Relaxed structures from a DFT study of an adlayer of CHC on Si-terminated C54-TiSi2(111)

They can include metastable forms and reference structures, such as a clean host or a free molecule. Learned potentials proposed many of the starting structures, and made any amorphous part.

A slab (C12H6Si48Ti24), relaxed in rev-vdW-DF2 with the first 30 atoms held:
90
Lattice="11.8869 0 0 -3.2621 11.4608 0 0 0 25" pbc="T T F"
Si 0.07 2.651 6
Si 6.014 2.651 6
Si 2.945 6.471 6
Si 8.889 6.471 6
Si -0.123 10.292 6
Si 5.82 10.292 6
Si 3.042 1.896 6.934
Si 8.986 1.896 6.934
Si -0.026 5.716 6.934
Si 5.917 5.716 6.934
Si 2.849 9.536 6.934
Si 8.792 9.536 6.934
Ti 5.072 0.384 7.256
Ti 11.016 0.384 7.256
Ti 2.004 4.204 7.256
Ti 7.947 4.204 7.256
Ti -1.065 8.024 7.256
Ti 4.879 8.024 7.256
Ti -0.968 3.448 8.19
Ti 4.975 3.448 8.19
Ti 1.907 7.269 8.19
Ti 7.85 7.269 8.19
Ti -1.162 11.089 8.19
Ti 4.782 11.089 8.19
Si 1.062 1.936 8.512
Si 7.005 1.936 8.512
Si 3.937 5.757 8.512
Si 9.88 5.757 8.512
Si 0.868 9.577 8.512
Si 6.812 9.577 8.512
Si 4.013 1.188 9.408
Si 0.965 5.026 9.45
Si 6.864 5.006 9.435
Si 9.988 1.213 9.466
Si -2.165 8.834 9.45
Si 3.808 8.833 9.451
Si 2.888 3.438 9.679
Si 8.857 3.423 9.654
Si -0.128 7.273 9.748
Si 2.718 11.072 9.699
Si 8.654 11.068 9.731
Si 5.806 7.298 9.761
Si 5.893 2.643 10.649
Si -0.053 2.657 10.628
Si 2.843 6.483 10.562
Si 8.756 6.572 10.594
Si -0.258 10.265 10.614
Si 5.71 10.386 10.658
Ti 1.979 1.059 10.9
Ti -1.113 5.012 10.866
Ti 7.952 1.204 11.021
Ti 4.862 4.931 11.128
Ti 1.776 8.809 11.159
Ti 7.68 8.818 11.201
Ti 4.933 0.446 11.914
Ti 7.993 4.071 11.889
Ti 10.954 0.503 11.954
Ti 1.918 4.323 11.997
Ti -1.138 7.921 12
Ti 4.771 8.072 11.965
Si 3.639 2.531 12.052
Si 6.731 6.293 12.237
Si -2.247 10.247 12.23
Si 3.776 10.432 12.232
Si 10.495 3.064 12.557
C 8.842 2.185 12.728
C 3.786 4.21 12.938
Si 9.24 6.081 12.889
Si 2.588 6.879 12.893
C 3.027 1.049 13.049
Si 0.283 9.917 13.005
Si 0.017 5.707 13.146
C 0.912 8.188 13.079
Si 6.134 2.499 13.22
Si 6.199 10.28 13.182
Si 1.16 1.513 13.269
C 6.57 8.522 13.259
C 5.064 4.102 13.502
C 7.918 2.699 13.708
C -0.075 3.931 13.678
C 6.243 7.282 13.721
C 3.774 0.057 13.8
C 0.079 7.365 13.913
C 1.08 3.217 14.017
H 5.403 4.826 14.261
H 8.242 3.148 14.659
H 1.86 3.651 14.655
H 5.873 7.021 14.719
H 4.145 0.243 14.812
H -0.34 7.678 14.872

A slab (C12H6Si48Ti24), relaxed in rev-vdW-DF2 with the first 30 atoms held:
90
Lattice="11.8869 0 0 -3.2621 11.4608 0 0 0 25" pbc="T T F"
Si 0.07 2.651 6
Si 6.014 2.651 6
Si 2.945 6.471 6
Si 8.889 6.471 6
Si -0.123 10.292 6
Si 5.82 10.292 6
Si 3.042 1.896 6.934
Si 8.986 1.896 6.934
Si -0.026 5.716 6.934
Si 5.917 5.716 6.934
Si 2.849 9.536 6.934
Si 8.792 9.536 6.934
Ti 5.072 0.384 7.256
Ti 11.016 0.384 7.256
Ti 2.004 4.204 7.256
Ti 7.947 4.204 7.256
Ti -1.065 8.024 7.256
Ti 4.879 8.024 7.256
Ti -0.968 3.448 8.19
Ti 4.975 3.448 8.19
Ti 1.907 7.269 8.19
Ti 7.85 7.269 8.19
Ti -1.162 11.089 8.19
Ti 4.782 11.089 8.19
Si 1.062 1.936 8.512
Si 7.005 1.936 8.512
Si 3.937 5.757 8.512
Si 9.88 5.757 8.512
Si 0.868 9.577 8.512
Si 6.812 9.577 8.512
Si 4.013 1.187 9.407
Si 0.988 5.016 9.445
Si 6.89 4.995 9.418
Si -2.165 8.839 9.447
Si 3.796 8.827 9.447
Si 9.977 1.207 9.458
Si 2.914 3.433 9.686
Si 8.861 3.427 9.668
Si -0.144 7.272 9.732
Si 2.721 11.074 9.696
Si 8.657 11.081 9.746
Si 5.806 7.297 9.754
Si 5.884 2.616 10.634
Si -0.044 2.655 10.615
Si 8.784 6.59 10.627
Si -0.276 10.273 10.594
Si 2.838 6.487 10.661
Si 5.709 10.382 10.651
Ti -1.079 5.016 10.843
Ti 2.009 1.097 10.935
Ti 7.946 1.189 11.009
Ti 4.92 4.941 11.056
Ti 1.756 8.848 11.149
Ti 7.678 8.832 11.167
Ti 4.924 0.453 11.903
Ti 7.962 4.026 11.932
Ti 1.834 4.176 11.934
Ti 10.923 0.535 11.959
Ti -1.147 7.903 12.005
Ti 4.773 7.999 11.98
Si 3.69 2.6 12.162
Si 6.805 6.326 12.185
Si 3.762 10.39 12.224
Si -2.279 10.25 12.254
Si 10.523 3.112 12.545
C 8.951 2.096 12.696
Si 9.313 5.992 12.919
C 4.038 4.299 12.955
Si 3.285 6.081 13.003
C 0.875 8.261 12.978
Si 0.186 9.969 12.988
C 3.068 1.098 13.104
Si 0.081 5.716 13.074
Si 6.25 2.322 13.223
C 6.613 8.517 13.205
Si 6.192 10.275 13.164
Si 1.196 1.548 13.276
C 5.386 4.04 13.412
C 8.029 2.568 13.698
C -0.058 3.959 13.674
C 6.329 7.28 13.701
C 3.793 0.067 13.814
C 0.332 7.338 13.868
C 1.095 3.237 14.023
H 5.813 4.732 14.155
H 8.36 3.005 14.654
H 1.877 3.678 14.653
H 6.03 7.016 14.721
H 4.21 0.21 14.815
H 0.015 7.569 14.892

A slab (C16H8Si48Ti24), relaxed in rev-vdW-DF2 with the first 30 atoms held:
96
Lattice="11.8869 0 0 -3.2621 11.4608 0 0 0 25" pbc="T T F"
Si 0.07 2.651 6
Si 6.014 2.651 6
Si 2.945 6.471 6
Si 8.889 6.471 6
Si -0.123 10.292 6
Si 5.82 10.292 6
Si 3.042 1.896 6.934
Si 8.986 1.896 6.934
Si -0.026 5.716 6.934
Si 5.917 5.716 6.934
Si 2.849 9.536 6.934
Si 8.792 9.536 6.934
Ti 5.072 0.384 7.256
Ti 11.016 0.384 7.256
Ti 2.004 4.204 7.256
Ti 7.947 4.204 7.256
Ti -1.065 8.024 7.256
Ti 4.879 8.024 7.256
Ti -0.968 3.448 8.19
Ti 4.975 3.448 8.19
Ti 1.907 7.269 8.19
Ti 7.85 7.269 8.19
Ti -1.162 11.089 8.19
Ti 4.782 11.089 8.19
Si 1.062 1.936 8.512
Si 7.005 1.936 8.512
Si 3.937 5.757 8.512
Si 9.88 5.757 8.512
Si 0.868 9.577 8.512
Si 6.812 9.577 8.512
Si 3.978 1.205 9.42
Si 9.964 1.194 9.438
Si 0.938 5.062 9.389
Si 3.75 8.842 9.434
Si 6.913 5.017 9.477
Si -2.121 8.849 9.458
Si 8.889 3.443 9.724
Si 2.903 3.478 9.652
Si 5.796 7.236 9.715
Si -0.152 7.304 9.728
Si 2.729 11.122 9.736
Si 8.679 11.066 9.76
Si -0.233 10.282 10.54
Si 5.961 2.638 10.636
Si -0.06 2.742 10.586
Si 8.672 6.468 10.614
Si 5.616 10.288 10.575
Si 2.85 6.49 10.736
Ti 7.691 8.836 10.944
Ti -1.081 5.046 10.996
Ti 1.943 1.169 11.11
Ti 4.967 4.976 11.108
Ti 8.026 1.165 11.166
Ti 1.806 8.792 11.294
Ti 4.728 8.069 11.84
Ti 4.735 0.481 11.911
Ti 1.836 4.202 11.881
Ti 10.9 0.336 11.991
Si 3.871 2.861 11.999
Ti 7.789 4.191 11.968
Ti -1.233 8.121 12.004
Si 3.638 10.403 12.142
Si 9.951 2.86 12.157
Si 0.774 6.426 12.204
C 9.305 5.82 12.411
Si -0.78 10.627 12.821
Si 8.012 7.116 12.915
C 1.048 0.562 13.033
Si 0.556 2.386 13.029
C 5.77 4.367 12.991
C 9.811 4.594 12.986
C 0.522 8.142 13.069
Si 6.376 9.686 13.055
C 9.092 0.158 13.225
Si 5.884 6.207 13.245
Si 8.792 9.422 13.223
C 7.677 0.275 13.266
Si 6.487 1.675 13.271
C 2.074 5.667 13.522
Si 2.948 7.283 13.732
C 0.595 11.336 13.718
C 6.547 3.443 13.776
C 2.486 4.419 13.826
C 1.639 8.564 13.796
H 9.65 0.804 13.938
C -3.061 11.191 13.851
H 10.145 4.62 14.032
C 4.786 0.739 14.09
C 4.752 7.429 14.078
C 5.116 8.812 14.083
H 1.65 9.505 14.353
H 4.437 9.524 14.577
H 3.118 4.115 14.666
H 11.68 0.06 14.812
H 6.943 3.738 14.756
H 4.888 1.208 15.08

A slab (C16H8Si48Ti24), relaxed in rev-vdW-DF2 with the first 30 atoms held:
96
Lattice="11.8869 0 0 -3.2621 11.4608 0 0 0 25" pbc="T T F"
Si 0.07 2.651 6
Si 6.014 2.651 6
Si 2.945 6.471 6
Si 8.889 6.471 6
Si -0.123 10.292 6
Si 5.82 10.292 6
Si 3.042 1.896 6.934
Si 8.986 1.896 6.934
Si -0.026 5.716 6.934
Si 5.917 5.716 6.934
Si 2.849 9.536 6.934
Si 8.792 9.536 6.934
Ti 5.072 0.384 7.256
Ti 11.016 0.384 7.256
Ti 2.004 4.204 7.256
Ti 7.947 4.204 7.256
Ti -1.065 8.024 7.256
Ti 4.879 8.024 7.256
Ti -0.968 3.448 8.19
Ti 4.975 3.448 8.19
Ti 1.907 7.269 8.19
Ti 7.85 7.269 8.19
Ti -1.162 11.089 8.19
Ti 4.782 11.089 8.19
Si 1.062 1.936 8.512
Si 7.005 1.936 8.512
Si 3.937 5.757 8.512
Si 9.88 5.757 8.512
Si 0.868 9.577 8.512
Si 6.812 9.577 8.512
Si 3.995 1.227 9.439
Si 0.958 5.048 9.38
Si -2.167 8.81 9.415
Si 3.765 8.886 9.433
Si 9.969 1.222 9.459
Si 6.885 5.022 9.486
Si 8.886 3.435 9.68
Si 2.927 3.492 9.71
Si 5.77 7.236 9.711
Si -0.156 7.293 9.661
Si 2.741 11.13 9.693
Si 8.656 11.105 9.687
Si -0.013 2.675 10.644
Si 8.698 6.449 10.613
Si 5.606 10.314 10.599
Si 5.866 2.673 10.669
Si 2.907 6.524 10.651
Si -0.218 10.285 10.671
Ti -1.043 4.993 10.938
Ti 7.626 8.764 11.003
Ti 2 1.123 11.151
Ti 8.04 1.233 11.187
Ti 5.025 5.066 11.306
Ti 1.766 8.778 11.287
Ti 4.876 0.485 11.815
Ti 4.629 8.154 11.817
Ti 7.893 4.248 11.897
Ti -1.125 7.892 11.916
Si -2.371 10.063 11.936
Ti 10.956 0.383 11.995
Ti 1.865 4.133 11.986
Si 0.884 6.354 12.019
Si 9.997 2.862 12.192
Si 3.625 10.462 12.171
Si 3.888 2.837 12.346
C 9.435 5.853 12.294
C 9.848 4.627 12.927
Si 6.346 6.697 13.011
C 1.173 0.057 13.079
C 6.098 4.773 13.061
Si 8.576 7.418 13.103
Si 6.346 9.728 13.069
Si 0.353 2.442 13.242
C 0.172 9.178 13.194
C 8.957 0.138 13.342
C 7.541 0.449 13.276
Si -0.285 11.036 13.32
Si 6.639 2.093 13.439
C 2.136 5.755 13.458
C 4.801 1.804 13.57
Si 2.637 7.55 13.59
C 6.931 3.91 13.844
C 2.771 4.617 13.792
C 1.377 8.89 13.819
C 0.239 0.75 13.925
C 5.551 8.172 13.916
H 10.188 4.693 13.969
C 4.323 0.555 14.061
H 9.513 0.726 14.092
C 4.205 8.308 14.244
H 1.848 9.675 14.434
H 3.498 4.471 14.595
H 7.493 4.237 14.726
H 3.921 9.288 14.669
H 4.984 0.021 14.757
H 11.723 0.342 14.86

A slab (C20H10Si48Ti24), relaxed in rev-vdW-DF2 with the first 30 atoms held:
102
Lattice="11.8869 0 0 -3.2621 11.4608 0 0 0 25" pbc="T T F"
Si 0.07 2.651 6
Si 6.014 2.651 6
Si 2.945 6.471 6
Si 8.889 6.471 6
Si -0.123 10.292 6
Si 5.82 10.292 6
Si 3.042 1.896 6.934
Si 8.986 1.896 6.934
Si -0.026 5.716 6.934
Si 5.917 5.716 6.934
Si 2.849 9.536 6.934
Si 8.792 9.536 6.934
Ti 5.072 0.384 7.256
Ti 11.016 0.384 7.256
Ti 2.004 4.204 7.256
Ti 7.947 4.204 7.256
Ti -1.065 8.024 7.256
Ti 4.879 8.024 7.256
Ti -0.968 3.448 8.19
Ti 4.975 3.448 8.19
Ti 1.907 7.269 8.19
Ti 7.85 7.269 8.19
Ti -1.162 11.089 8.19
Ti 4.782 11.089 8.19
Si 1.062 1.936 8.512
Si 7.005 1.936 8.512
Si 3.937 5.757 8.512
Si 9.88 5.757 8.512
Si 0.868 9.577 8.512
Si 6.812 9.577 8.512
Si 4.007 1.215 9.403
Si 9.975 1.218 9.435
Si -2.164 8.841 9.431
Si 6.878 5.009 9.477
Si 1.005 5.069 9.451
Si 3.775 8.832 9.454
Si 8.883 3.45 9.642
Si 2.944 3.438 9.65
Si 5.796 7.229 9.739
Si -0.129 7.301 9.749
Si 2.761 11.078 9.674
Si 8.647 11.081 9.726
Si -0.053 2.719 10.569
Si -0.277 10.286 10.627
Si 5.681 10.38 10.592
Si 5.82 2.592 10.679
Si 8.718 6.411 10.656
Si 2.815 6.463 10.835
Ti 1.965 1.205 10.999
Ti 7.648 8.739 11.015
Ti -0.996 5.047 11.128
Ti 8.034 1.249 11.167
Ti 5.011 4.947 11.304
Ti 1.835 8.815 11.337
Ti 4.846 0.368 11.738
Ti 1.872 4.13 11.81
Ti 7.822 4.13 11.82
Ti 4.89 8.283 11.843
Ti 10.915 0.472 11.937
Ti -1.338 8.106 11.874
Si 9.913 2.835 12.068
Si 3.661 10.446 12.209
Si 3.744 2.539 12.388
Si 0.572 6.669 12.369
Si -2.096 10.531 12.378
C 9.223 5.788 12.46
C 3.243 5.553 12.606
C 8.865 8.81 12.897
Si 0.486 2.218 13.017
C 9.693 4.519 12.969
C 0.349 5.036 13.04
C 3.667 4.314 13.12
C 6.154 4.741 13.06
Si 6.384 9.999 13.242
C 8.995 0.356 13.31
C 7.559 0.465 13.251
Si 6.296 6.617 13.254
C 0.533 8.461 13.328
Si 0.007 10.314 13.295
Si 6.5 1.981 13.388
Si 3.187 7.163 13.482
C 8.253 10.08 13.535
C 4.696 1.478 13.62
Si 8.559 7.121 13.625
C 6.824 3.78 13.839
C 0.753 3.933 13.768
C 1.828 8.337 13.886
C 4.466 0.103 13.977
H 9.473 1.027 14.046
H 9.969 4.475 14.03
C 4.896 7.604 13.999
C 5.11 9.005 14.128
H 3.906 4.241 14.188
H 2.181 9.128 14.567
H 4.348 9.633 14.612
H 8.548 10.296 14.581
H 2.007 11.098 14.566
H 1.278 4.011 14.732
H 7.362 4.03 14.764
C 9.189 6.88 15.326
C 9.569 6.727 16.474
H 9.911 6.596 17.481

A slab (C20H10Si48Ti24), relaxed in rev-vdW-DF2 with the first 30 atoms held:
102
Lattice="11.8869 0 0 -3.2621 11.4608 0 0 0 25" pbc="T T F"
Si 0.07 2.651 6
Si 6.014 2.651 6
Si 2.945 6.471 6
Si 8.889 6.471 6
Si -0.123 10.292 6
Si 5.82 10.292 6
Si 3.042 1.896 6.934
Si 8.986 1.896 6.934
Si -0.026 5.716 6.934
Si 5.917 5.716 6.934
Si 2.849 9.536 6.934
Si 8.792 9.536 6.934
Ti 5.072 0.384 7.256
Ti 11.016 0.384 7.256
Ti 2.004 4.204 7.256
Ti 7.947 4.204 7.256
Ti -1.065 8.024 7.256
Ti 4.879 8.024 7.256
Ti -0.968 3.448 8.19
Ti 4.975 3.448 8.19
Ti 1.907 7.269 8.19
Ti 7.85 7.269 8.19
Ti -1.162 11.089 8.19
Ti 4.782 11.089 8.19
Si 1.062 1.936 8.512
Si 7.005 1.936 8.512
Si 3.937 5.757 8.512
Si 9.88 5.757 8.512
Si 0.868 9.577 8.512
Si 6.812 9.577 8.512
Si 4.006 1.263 9.417
Si 9.907 1.282 9.421
Si 0.926 5.032 9.432
Si -2.18 8.78 9.425
Si 3.794 8.837 9.443
Si 6.8 5.01 9.492
Si 8.537 11.224 9.543
Si 2.95 3.457 9.736
Si 8.845 3.494 9.651
Si 2.786 11.1 9.673
Si -0.138 7.317 9.779
Si 5.831 7.279 9.785
Si 8.638 6.432 10.481
Si 5.891 2.633 10.643
Si -0.099 2.696 10.615
Si 5.692 10.317 10.642
Si -0.011 10.391 10.617
Si 2.856 6.47 10.709
Ti -1.13 5.024 11.061
Ti 1.988 1.195 11.155
Ti 8.014 1.189 11.186
Ti 1.888 8.776 11.298
Ti 7.723 8.768 11.275
Ti 4.883 4.896 11.389
Si -2.251 10.343 11.437
Ti 4.983 0.484 11.736
Ti 7.824 4.237 11.824
Ti 10.892 0.464 11.88
Ti 1.86 4.198 11.918
Ti 4.797 8.163 11.899
Si 0.716 6.441 12.034
Ti -1.067 8.255 12.122
Si 9.843 2.87 12.231
Si 3.66 10.378 12.236
Si 3.664 2.444 12.61
C -0.002 4.828 12.78
C 3.166 5.357 12.944
Si 8.746 6.587 12.882
C 0.566 0.977 13.13
C 6.115 4.6 13.08
Si 6.296 6.483 13.069
C 0.717 7.95 13.144
C 8.987 8.443 13.108
Si -0.337 10.7 13.199
C 9.065 0.226 13.285
C 7.611 0.355 13.283
C 3.815 4.186 13.342
Si 6.351 9.823 13.358
Si 6.568 1.866 13.539
C 1.838 0.728 13.588
C 8.141 9.471 13.581
C 4.79 1.366 13.717
Si 3.3 6.964 13.72
C 6.885 3.678 13.829
C 0.474 4.024 13.812
C 1.905 8.155 13.839
Si -0.427 2.408 13.883
H 8.674 10.369 13.933
C 1.257 11.429 13.871
H 9.512 0.871 14.059
C 5.018 7.447 14.093
C 5.071 8.854 14.205
H 2.253 1.322 14.422
H 4.172 4.079 14.376
H 2.02 9.013 14.513
H 1.961 10.837 14.46
H 1.118 4.377 14.629
H 7.463 3.979 14.712
H 4.248 9.405 14.678
C 10.943 1.909 15.565
C 10.591 1.588 16.686
H 10.285 1.305 17.673

A slab (C20H10Si48Ti24), relaxed in rev-vdW-DF2 with the first 30 atoms held:
102
Lattice="11.8869 0 0 -3.2621 11.4608 0 0 0 25" pbc="T T F"
Si 0.07 2.651 6
Si 6.014 2.651 6
Si 2.945 6.471 6
Si 8.889 6.471 6
Si -0.123 10.292 6
Si 5.82 10.292 6
Si 3.042 1.896 6.934
Si 8.986 1.896 6.934
Si -0.026 5.716 6.934
Si 5.917 5.716 6.934
Si 2.849 9.536 6.934
Si 8.792 9.536 6.934
Ti 5.072 0.384 7.256
Ti 11.016 0.384 7.256
Ti 2.004 4.204 7.256
Ti 7.947 4.204 7.256
Ti -1.065 8.024 7.256
Ti 4.879 8.024 7.256
Ti -0.968 3.448 8.19
Ti 4.975 3.448 8.19
Ti 1.907 7.269 8.19
Ti 7.85 7.269 8.19
Ti -1.162 11.089 8.19
Ti 4.782 11.089 8.19
Si 1.062 1.936 8.512
Si 7.005 1.936 8.512
Si 3.937 5.757 8.512
Si 9.88 5.757 8.512
Si 0.868 9.577 8.512
Si 6.812 9.577 8.512
Si 4.007 1.231 9.412
Si 9.944 1.22 9.409
Si 0.95 5.069 9.395
Si -2.179 8.827 9.43
Si 3.742 8.864 9.434
Si 6.888 5.033 9.479
Si 8.631 11.125 9.631
Si 2.938 3.487 9.684
Si 8.869 3.458 9.651
Si -0.174 7.329 9.724
Si 2.759 11.128 9.718
Si 5.806 7.269 9.752
Si -0.014 2.75 10.525
Si 5.608 10.325 10.6
Si 5.848 2.623 10.665
Si 8.646 6.417 10.672
Si 2.926 6.509 10.693
Si -0.17 10.313 10.681
Ti -1.077 5.01 10.971
Ti 2.034 1.221 11.055
Ti 8.051 1.236 11.152
Ti 7.647 8.822 11.184
Ti 5.017 4.984 11.259
Ti 1.796 8.761 11.389
Ti 4.816 0.472 11.805
Si -2.283 10.247 11.839
Ti 10.874 0.348 11.876
Ti 1.901 4.084 11.924
Ti 7.855 4.161 11.859
Ti 4.683 8.205 11.855
Si 9.947 2.82 12.049
Si 0.879 6.301 12.066
Ti -1.13 7.998 12.075
Si 3.596 10.489 12.216
C 9.332 5.791 12.437
Si 3.911 2.777 12.452
C 0.892 0.471 12.832
Si 0.322 2.321 12.936
C 9.846 4.521 12.916
C 6.03 4.679 13.025
C 8.927 8.679 13.04
C 7.623 0.489 13.239
Si 6.108 6.577 13.242
C 9.038 0.227 13.27
Si 6.153 9.805 13.287
Si 6.711 2.099 13.354
C 0.408 8.859 13.446
C 7.965 9.715 13.422
C 2.131 0.464 13.489
C 2.115 5.576 13.45
C 4.909 1.705 13.62
Si 8.464 6.976 13.616
Si 2.864 7.251 13.614
C 2.827 4.454 13.738
Si 0.186 10.689 13.691
C 6.919 3.898 13.82
H 9.621 0.873 13.961
H 10.162 4.489 13.968
C 1.678 8.605 13.985
C 4.78 0.367 14.138
H 2.397 1.325 14.129
C 4.662 7.482 14.05
H 8.332 10.529 14.065
C 4.864 8.881 14.185
H 3.555 4.365 14.551
H 2.143 9.389 14.605
H 4.093 9.515 14.642
H 2.419 11.43 14.615
H 7.409 4.238 14.739
C 8.99 6.594 15.33
C 9.304 6.348 16.481
H 9.588 6.14 17.494

A slab (C24H12Si48Ti24), relaxed in rev-vdW-DF2 with the first 30 atoms held:
108
Lattice="11.8869 0 0 -3.2621 11.4608 0 0 0 25" pbc="T T F"
Si 0.07 2.651 6
Si 6.014 2.651 6
Si 2.945 6.471 6
Si 8.889 6.471 6
Si -0.123 10.292 6
Si 5.82 10.292 6
Si 3.042 1.896 6.934
Si 8.986 1.896 6.934
Si -0.026 5.716 6.934
Si 5.917 5.716 6.934
Si 2.849 9.536 6.934
Si 8.792 9.536 6.934
Ti 5.072 0.384 7.256
Ti 11.016 0.384 7.256
Ti 2.004 4.204 7.256
Ti 7.947 4.204 7.256
Ti -1.065 8.024 7.256
Ti 4.879 8.024 7.256
Ti -0.968 3.448 8.19
Ti 4.975 3.448 8.19
Ti 1.907 7.269 8.19
Ti 7.85 7.269 8.19
Ti -1.162 11.089 8.19
Ti 4.782 11.089 8.19
Si 1.062 1.936 8.512
Si 7.005 1.936 8.512
Si 3.937 5.757 8.512
Si 9.88 5.757 8.512
Si 0.868 9.577 8.512
Si 6.812 9.577 8.512
Si 4.001 1.213 9.422
Si 9.958 1.248 9.406
Si 0.99 5.053 9.446
Si 3.762 8.852 9.431
Si 6.88 5.024 9.476
Si -2.162 8.838 9.458
Si 8.886 3.474 9.644
Si 8.636 11.133 9.635
Si 2.967 3.437 9.667
Si 5.792 7.249 9.721
Si -0.155 7.289 9.74
Si 2.766 11.097 9.689
Si -0.046 2.693 10.585
Si 5.665 10.376 10.569
Si 5.843 2.622 10.658
Si 8.682 6.426 10.66
Si -0.22 10.316 10.701
Si 2.86 6.447 10.758
Ti 2.005 1.169 11.122
Ti -1.056 4.992 11.079
Ti 7.625 8.78 11.065
Ti 8.044 1.267 11.15
Ti 5.002 4.961 11.296
Ti 1.829 8.775 11.334
Ti 4.917 0.443 11.765
Ti 10.828 0.469 11.829
Ti 7.823 4.149 11.827
Ti 1.887 4.153 11.801
Ti 4.831 8.282 11.811
Si -2.433 10.362 11.908
Ti -1.263 8.04 12.024
Si 9.926 2.84 12.169
Si 0.661 6.471 12.224
Si 3.681 10.445 12.242
C 9.198 5.859 12.437
Si 3.788 2.593 12.452
C 3.217 5.577 12.61
C 0.705 0.549 13.034
C 9.672 4.604 12.961
C 0.291 4.88 12.96
C 9.058 8.891 13.048
C 3.754 4.396 13.137
C 6.185 4.798 13.076
C 7.66 0.469 13.241
C 9.087 0.329 13.272
Si 6.205 6.679 13.253
Si 6.698 2.077 13.357
Si 3.003 7.251 13.389
C 0.388 8.799 13.354
Si 6.514 9.861 13.352
Si 0.101 10.658 13.533
C 1.99 0.438 13.593
C 4.909 1.618 13.627
Si -0.168 2.156 13.701
Si 8.449 7.207 13.725
C 0.697 3.805 13.755
C 1.669 8.501 13.849
C 6.904 3.901 13.868
C 4.742 7.665 13.936
H 9.953 4.589 14.021
C 4.956 9.081 13.995
C 4.741 0.265 14.065
H 9.517 0.962 14.064
C 8.09 9.167 14.142
H 3.988 4.344 14.208
H 2.328 1.216 14.301
H 2.153 9.229 14.523
H 4.248 9.724 14.533
H 2.345 11.272 14.559
H 1.299 3.992 14.66
H 7.406 4.178 14.804
H 8.493 9.51 15.11
C 9.167 6.629 15.315
C 11.258 1.718 15.423
C 9.642 6.208 16.355
C 10.929 1.439 16.564
H 10.066 5.845 17.27
H 10.644 1.187 17.565

A slab (C24H12Si48Ti24), relaxed in rev-vdW-DF2 with the first 30 atoms held:
108
Lattice="11.8869 0 0 -3.2621 11.4608 0 0 0 25" pbc="T T F"
Si 0.07 2.651 6
Si 6.014 2.651 6
Si 2.945 6.471 6
Si 8.889 6.471 6
Si -0.123 10.292 6
Si 5.82 10.292 6
Si 3.042 1.896 6.934
Si 8.986 1.896 6.934
Si -0.026 5.716 6.934
Si 5.917 5.716 6.934
Si 2.849 9.536 6.934
Si 8.792 9.536 6.934
Ti 5.072 0.384 7.256
Ti 11.016 0.384 7.256
Ti 2.004 4.204 7.256
Ti 7.947 4.204 7.256
Ti -1.065 8.024 7.256
Ti 4.879 8.024 7.256
Ti -0.968 3.448 8.19
Ti 4.975 3.448 8.19
Ti 1.907 7.269 8.19
Ti 7.85 7.269 8.19
Ti -1.162 11.089 8.19
Ti 4.782 11.089 8.19
Si 1.062 1.936 8.512
Si 7.005 1.936 8.512
Si 3.937 5.757 8.512
Si 9.88 5.757 8.512
Si 0.868 9.577 8.512
Si 6.812 9.577 8.512
Si 3.974 1.211 9.421
Si 9.939 1.238 9.397
Si 0.951 4.899 9.384
Si -2.273 8.915 9.373
Si 3.802 8.925 9.423
Si 6.855 5.021 9.491
Si 8.88 3.458 9.641
Si -0.383 7.395 9.61
Si 5.851 7.288 9.742
Si 2.768 11.129 9.721
Si 8.647 11.188 9.66
Si 2.971 3.467 9.798
Si -0.057 2.7 10.542
Si 5.713 10.423 10.579
Si 5.821 2.57 10.687
Si 8.635 6.365 10.693
Si 3.309 6.71 10.703
Si -0.224 10.276 10.685
Ti -1.098 4.977 11.072
Ti 7.663 8.758 11.085
Ti 1.988 1.193 11.152
Ti 8.067 1.28 11.167
Si 1.053 6.535 11.168
Ti 4.98 4.908 11.36
Ti 1.926 8.881 11.352
Ti 4.827 0.39 11.794
Ti 7.81 4.088 11.818
Ti 4.949 8.375 11.848
Ti 10.896 0.443 11.872
Si -2.345 10.248 11.878
Ti 1.717 4.197 11.969
Si 9.989 2.801 12.133
Ti -0.994 7.794 12.208
Si 3.761 10.535 12.297
Si 3.863 2.609 12.474
C 9.212 5.793 12.462
C 3.225 5.524 12.638
C 0.216 5.909 12.662
C 0.849 0.375 12.964
C 9.575 4.5 12.981
C 9.199 8.795 13.018
C 6.218 4.797 13.096
Si 0.346 2.292 13.185
C 3.663 4.329 13.237
Si 6.282 6.677 13.233
C 7.797 0.495 13.322
C 9.217 0.363 13.378
Si 6.771 2.075 13.365
C 0.2 4.764 13.371
Si 3.144 7.195 13.384
C 0.545 8.761 13.389
Si 6.649 9.859 13.416
C 2.129 0.323 13.555
C 4.99 1.592 13.645
Si 8.515 7.162 13.733
Si 0.235 10.569 13.701
C 1.831 8.414 13.826
C 6.925 3.909 13.898
C 4.851 7.664 13.944
C 5.077 9.076 14.046
C 4.857 0.247 14.116
H 9.701 1.022 14.124
H 9.755 4.444 14.058
C 8.244 9.108 14.14
H 2.423 1.136 14.246
H 3.935 4.306 14.301
H -0.215 4.619 14.37
H 2.351 9.126 14.493
H 4.369 9.714 14.588
H 2.495 11.28 14.573
H 7.428 4.198 14.83
C 0.247 2.286 15.03
H 8.674 9.431 15.105
C 9.274 6.578 15.311
C 0.108 2.283 16.242
C 9.783 6.17 16.34
H -1.652 5.828 17.25
H 0.002 2.262 17.308
